CuAgIn4As2Te4 (C222)

CuAgIn4As2Te4 was built from CuIn2AsTe2 (I-4m2; itself a constructed crystal) by replacing 50% of the Cu by Ag in an ordered pattern.

Method
We optimised the atoms and lattice with plane-wave r2SCAN in VASP, keeping the symmetry. We then ran the hybrid HSE06 (VASP) on the result. For comparison we relaxed it with PBEsol (VASP).

Computing times, on virtual CPUs of a shared Intel Xeon server
Method | k-points | One run
r2SCAN (VASP) | 4×4×4 | 4.1 min on 16 CPUs
PBEsol (VASP) | 4×4×4 | 3.4 min on 4 CPUs
HSE06 (VASP) | 2×2×2 | 5 min on 8 CPUs
M06-2X (VASP) | 2×2×2 | 5.7 min on 8 CPUs
One run is the wall time to compute the 12-atom cell from scratch, at fixed geometry with those k-points, plus any analysis of its bands, orbitals and charges, which differs between methods.

Spin-orbit coupling is left out of the properties listed below, though the crystal holds Te.

Structure
The crystal is orthorhombic (C222). Its primitive cell in extended XYZ format, in Å:
12
Lattice="4.4304 4.4304 0 4.4316 -4.4316 0 -2.2152 -2.2152 -9.4297" pbc="T T T"
Ag 0 0 0
Cu 4.431 -0.001 0
As -0.018 -2.197 -4.715
As 4.45 -2.234 -4.715
In 2.215 2.215 -3.213
In 2.216 -2.216 -3.251
In 4.431 -0.001 -6.179
In 0 0 -6.217
Te 2.225 -0.109 -7.941
Te 2.206 -4.322 -7.941
Te 2.324 -0.01 -1.488
Te 6.538 0.009 -1.488

Properties
Property | r2SCAN | HSE06 | PBEsol
Band gap (eV) | 0.04 | 0.50 | 0.00
Formation energy (eV/atom) | −0.372 | n/a | −0.208
Volume per atom (Å³) | 30.86 | n/a | 30.24
Bulk modulus (GPa) | 49 | n/a | 50
Shear modulus (GPa) | 20 | n/a | 19
Debye temperature from elasticity (K) | 199 | n/a | 194

The r2SCAN gap is so narrow that the bands may be crossed or inverted. M06-2X typically makes a semiconductor's gap 2.3 eV too wide. The hybrid M06-2X in the program VASP disagrees on the band gap, giving 3.01 eV. mBJ in the program VASP has no result, as it failed a test of convergence.

Stability
At 0 K, PBEsol finds no imaginary vibration at the zone centre.